Relaxed structures: Fm-3m CaF2(111) on P-3m1 Pr2O3(01-11)

4 cells of CaF2(111) on 2 of Pr2O3(01-11), with [10-1] along [2-1-10]; the film is strained by +3.9% and +1.2% in the plane and −2.4% along its normal. The learned potential PET-MAD placed the film on the substrate, for up to three pairs of terminations. DFT then relaxed up to 6 Å on each side of the interface, with the rest of the substrate held and the rest of the film rigid, and the same atoms of each slab alone.

The interface (24 Ca, 48 F, 42 O and 28 Pr atoms), relaxed in r2SCAN+rVV10:
142
Lattice="3.8818 0 0 0 13.8092 0 0 0 51.2" pbc="T T F"
O 1.941 5.916 6.535
O 0 12.82 6.535
Pr 3.879 4.766 7.149
Pr 1.938 11.67 7.149
O 1.943 2.801 7.561
O 0.002 9.706 7.561
Pr 3.881 1.032 7.689
Pr 1.94 7.937 7.689
O 0.001 6.829 8.367
O 1.942 13.733 8.367
O 0.001 4.283 9.43
O 1.941 11.188 9.43
Pr 1.94 3.117 10.083
Pr 3.881 10.021 10.083
O 0 1.281 10.279
O 1.941 8.185 10.279
Pr 0 6.363 10.649
Pr 1.941 13.268 10.649
O 1.943 5.23 11.308
O 0.002 12.134 11.308
O 1.941 2.6 12.434
O 0 9.504 12.434
Pr 0 1.487 13.097
Pr 1.941 8.392 13.097
O 0 6.547 13.352
O 1.941 13.452 13.352
Pr 1.941 4.702 13.607
Pr 0 11.607 13.607
O 0 3.59 14.269
O 1.941 10.495 14.269
O 0 0.963 15.371
O 1.941 7.867 15.371
Pr 0 6.755 16.034
Pr 1.941 13.659 16.034
O 1.941 4.91 16.288
O 0 11.815 16.288
Pr 0 3.066 16.543
Pr 1.941 9.97 16.543
O 1.941 1.953 17.206
O 0 8.858 17.206
O 0 6.231 18.307
O 1.941 13.135 18.307
Pr 1.941 5.118 18.97
Pr 0 12.023 18.97
O 0 3.273 19.225
O 1.941 10.178 19.225
Pr 1.941 1.429 19.479
Pr 0 8.334 19.479
O 0 0.316 20.142
O 1.941 7.221 20.142
O 1.911 4.586 21.244
O 0.029 11.492 21.244
Pr 3.863 3.483 21.929
Pr 1.96 10.388 21.93
O 2.133 1.6 22.211
O 3.687 8.506 22.212
Pr 1.849 6.708 22.421
Pr 0.092 13.613 22.421
O 3.775 5.549 23.121
O 2.048 12.455 23.123
O 0.372 2.947 24.176
O 1.567 9.851 24.176
Pr 2.317 1.809 24.942
Pr 3.503 8.714 24.941
O 0.322 0.185 25.023
O 1.62 7.087 25.02
Pr 0.447 4.98 25.33
Pr 1.49 11.885 25.331
O 2.388 3.9 26.113
O 3.431 10.805 26.112
F 2.72 1.403 27.432
F 3.098 8.306 27.432
F 0.717 5.256 27.781
F 1.218 12.159 27.781
Ca 0.875 0.519 28.433
Ca 2.674 3.989 28.351
Ca 1.06 7.424 28.435
Ca 3.143 10.893 28.351
F 0.795 2.775 29.059
F 1.14 9.679 29.061
F 2.83 6.279 29.227
F 2.989 13.183 29.227
F 0.995 0.57 30.723
F 2.828 3.958 30.701
F 0.941 7.475 30.724
F 2.988 10.862 30.701
Ca 0.916 2.842 31.447
Ca 1.018 9.747 31.447
Ca 2.885 6.292 31.475
Ca 2.932 13.197 31.475
F 2.9 1.688 32.208
F 0.932 5.142 32.194
F 2.916 8.593 32.208
F 1.003 12.047 32.194
F 0.967 2.868 33.776
F 2.908 6.32 33.776
F 0.967 9.773 33.776
F 2.908 13.225 33.776
Ca 2.907 1.715 34.515
Ca 0.966 5.168 34.515
Ca 2.907 8.62 34.515
Ca 0.966 12.072 34.515
F 0.967 0.563 35.255
F 2.908 4.015 35.255
F 0.967 7.467 35.255
F 2.908 10.919 35.255
F 2.908 1.717 36.834
F 0.967 5.169 36.834
F 2.908 8.622 36.834
F 0.967 12.074 36.834
Ca 0.966 0.565 37.573
Ca 2.907 4.017 37.573
Ca 0.966 7.469 37.573
Ca 2.907 10.921 37.573
F 0.967 2.864 38.313
F 2.908 6.316 38.313
F 0.967 9.769 38.313
F 2.908 13.221 38.313
F 0.968 0.584 39.893
F 2.909 4.037 39.893
F 0.968 7.489 39.893
F 2.909 10.941 39.893
Ca 0.965 2.886 40.637
Ca 2.906 6.339 40.637
Ca 0.965 9.791 40.637
Ca 2.906 13.243 40.637
F 2.91 1.737 41.382
F 0.969 5.19 41.382
F 2.91 8.642 41.382
F 0.969 12.094 41.382
F 0.973 2.918 42.931
F 2.914 6.37 42.931
F 0.973 9.823 42.931
F 2.914 13.275 42.931
Ca 2.912 1.765 43.685
Ca 0.971 5.218 43.685
Ca 2.912 8.67 43.685
Ca 0.971 12.122 43.685
F 0.973 0.626 44.449
F 2.914 4.078 44.449
F 0.973 7.53 44.449
F 2.914 10.983 44.449

The strained slab of Fm-3m CaF2(111) alone (24 Ca and 48 F atoms), relaxed in r2SCAN+rVV10:
72
Lattice="3.8818 0 0 0 13.8092 0 0 0 30.24" pbc="T T F"
F 2.901 1.735 6.741
F 0.961 5.187 6.741
F 2.902 8.639 6.741
F 0.961 12.092 6.742
Ca 0.96 0.598 7.488
Ca 2.901 4.05 7.488
Ca 0.96 7.502 7.488
Ca 2.901 10.954 7.488
F 0.96 2.895 8.237
F 2.901 6.346 8.237
F 0.961 9.799 8.237
F 2.901 13.252 8.237
F 0.959 0.621 9.785
F 2.9 4.072 9.785
F 0.96 7.524 9.785
F 2.9 10.977 9.785
Ca 0.958 2.922 10.535
Ca 2.899 6.374 10.535
Ca 0.959 9.827 10.534
Ca 2.899 13.279 10.534
F 2.899 1.77 11.275
F 0.959 5.223 11.275
F 2.9 8.675 11.275
F 0.959 12.128 11.275
F 0.957 2.946 12.852
F 2.898 6.399 12.852
F 0.957 9.851 12.852
F 2.898 13.303 12.852
Ca 2.897 1.794 13.592
Ca 0.957 5.246 13.592
Ca 2.897 8.698 13.592
Ca 0.957 12.151 13.592
F 0.957 0.641 14.331
F 2.898 4.093 14.331
F 0.957 7.546 14.331
F 2.898 10.998 14.331
F 2.898 1.796 15.91
F 0.957 5.248 15.91
F 2.898 8.7 15.91
F 0.957 12.152 15.91
Ca 0.957 0.643 16.65
Ca 2.897 4.095 16.65
Ca 0.957 7.548 16.65
Ca 2.897 11 16.65
F 0.957 2.942 17.389
F 2.898 6.395 17.389
F 0.957 9.847 17.389
F 2.898 13.299 17.389
F 0.958 0.663 18.97
F 2.899 4.115 18.97
F 0.958 7.567 18.97
F 2.899 11.02 18.97
Ca 0.955 2.965 19.713
Ca 2.896 6.417 19.713
Ca 0.955 9.87 19.713
Ca 2.896 13.322 19.713
F 2.9 1.816 20.459
F 0.959 5.268 20.459
F 2.9 8.72 20.459
F 0.959 12.173 20.459
F 0.963 2.997 22.007
F 2.904 6.449 22.007
F 0.963 9.901 22.007
F 2.904 13.353 22.007
Ca 2.902 1.844 22.762
Ca 0.961 5.296 22.762
Ca 2.902 8.748 22.762
Ca 0.961 12.201 22.762
F 0.963 0.704 23.525
F 2.904 4.157 23.525
F 0.963 7.609 23.525
F 2.904 11.061 23.525
